Relaxed point defects in Ba3NiTa2O9 (P-3m1)

Each is one defect in a periodic cell, named by the atoms that it adds and removes. Nearby atoms may have rearranged, and its site needn't be the most stable one. Unless it was free, the lattice is the bulk crystal's, which may come from another functional.

One O vacancy (Ba24Ni8O71Ta16), relaxed in r2SCAN+U:
119
Lattice="0 9.9833 7.0907 0 19.9665 0 -11.5277 -9.9833 -14.1814" pbc="T T T"
Ta -11.447 -6.706 -12.984
O -10.055 -0.847 -11.87
O -10.132 4.139 -11.873
O -10.048 9.162 -11.885
O -10.223 -5.823 -11.831
Ni -8.655 -4.984 -10.618
Ni -8.647 4.995 -10.629
Ba -8.648 -1.674 -9.489
Ba -8.657 8.325 -9.486
O -10.11 -4.126 -9.376
O -10.031 0.853 -9.398
O -8.63 3.277 -9.402
O -10.134 5.834 -9.38
O -11.52 8.263 -9.402
O -10.051 10.844 -9.395
O -8.655 13.266 -9.394
Ta -8.608 1.65 -8.37
Ta -8.653 11.653 -8.337
O -7.212 -2.489 -7.084
O -8.647 0.019 -7.09
O -10.114 2.518 -7.142
O -7.221 2.496 -7.09
Ba -8.632 5.013 -7.104
O -5.791 5 -7.069
O -10.095 7.492 -7.085
O -7.231 7.501 -7.07
O -8.656 9.991 -7.086
Ba -5.77 9.989 -7.086
O -10.094 12.484 -7.087
O -7.218 12.484 -7.091
Ba -8.646 14.979 -7.081
O -5.77 14.978 -7.09
O -10.089 17.483 -7.077
Ta -5.77 3.337 -5.837
Ta -8.655 8.324 -5.828
Ta -5.762 13.313 -5.84
Ta -8.648 18.305 -5.833
O -4.286 -0.873 -4.775
O -5.769 1.713 -4.788
O -7.195 4.121 -4.788
O -4.381 4.141 -4.778
O -8.66 6.704 -4.778
O -7.255 9.131 -4.777
O -4.281 9.129 -4.778
O -5.773 11.697 -4.788
O -7.153 14.133 -4.781
O -4.343 14.099 -4.815
O -8.656 16.701 -4.773
O -7.25 19.119 -4.782
Ba -8.608 1.643 -4.669
Ba -5.771 6.661 -4.682
Ba -8.648 11.655 -4.7
Ba -5.743 16.629 -4.674
Ni -2.885 4.993 -3.541
Ni -5.761 9.983 -3.547
Ni -5.764 19.965 -3.54
Ba -5.764 3.331 -2.395
Ba -2.884 8.319 -2.396
Ba -5.731 13.343 -2.41
Ba -2.889 18.277 -2.404
O -4.275 0.852 -2.308
O -2.878 3.277 -2.3
O -7.162 5.847 -2.302
O -4.367 5.85 -2.302
O -5.768 8.272 -2.299
O -7.229 10.835 -2.317
O -4.286 10.84 -2.299
O -2.86 13.244 -2.311
O -7.186 15.844 -2.288
O -4.403 15.854 -2.257
O -5.784 18.273 -2.29
O -7.253 20.832 -2.304
Ta -2.883 11.644 -1.254
Ta -2.884 1.661 -1.249
Ta -5.761 6.656 -1.247
Ta -5.78 16.657 -1.241
O -1.46 2.501 0.033
Ba -2.869 4.983 0.014
O -0.018 5.005 0.033
O -4.33 7.49 0.003
O -1.444 7.509 -0.013
Ba -5.754 9.98 0.01
O -2.895 9.989 0.013
Ba -0.006 9.985 0.006
O -4.335 12.493 -0.003
O -1.447 12.482 0.009
Ba -2.893 14.981 -0.025
O -0.002 14.981 0.009
O -4.341 17.484 0.02
O -1.45 17.469 -0.003
O -2.884 19.964 0.001
O -4.341 22.453 -0.014
Ta -2.881 8.318 1.255
Ta -0.009 13.316 1.256
Ta -2.888 18.303 1.257
O -2.853 6.693 2.276
O -1.489 9.135 2.311
O -0.004 11.702 2.311
O -1.406 14.123 2.307
O -2.883 16.688 2.307
O -1.481 19.114 2.302
O -0.071 21.745 2.35
Ba -0.012 6.667 2.4
Ba -2.888 11.646 2.404
Ba -0.006 16.643 2.406
Ba -2.899 21.63 2.399
Ni 0 9.987 3.549
Ni -2.791 24.906 3.483
Ni -0.012 19.968 3.559
Ba -0.002 13.311 4.673
Ba -0.007 23.295 4.711
O 0 8.276 4.797
O -1.472 10.844 4.8
O -1.401 15.827 4.792
O -1.485 20.8 4.804
O -1.371 25.804 4.779
Ta -0.006 16.638 5.846
Ta 0 26.617 5.838
Ba -0.006 29.921 7.072
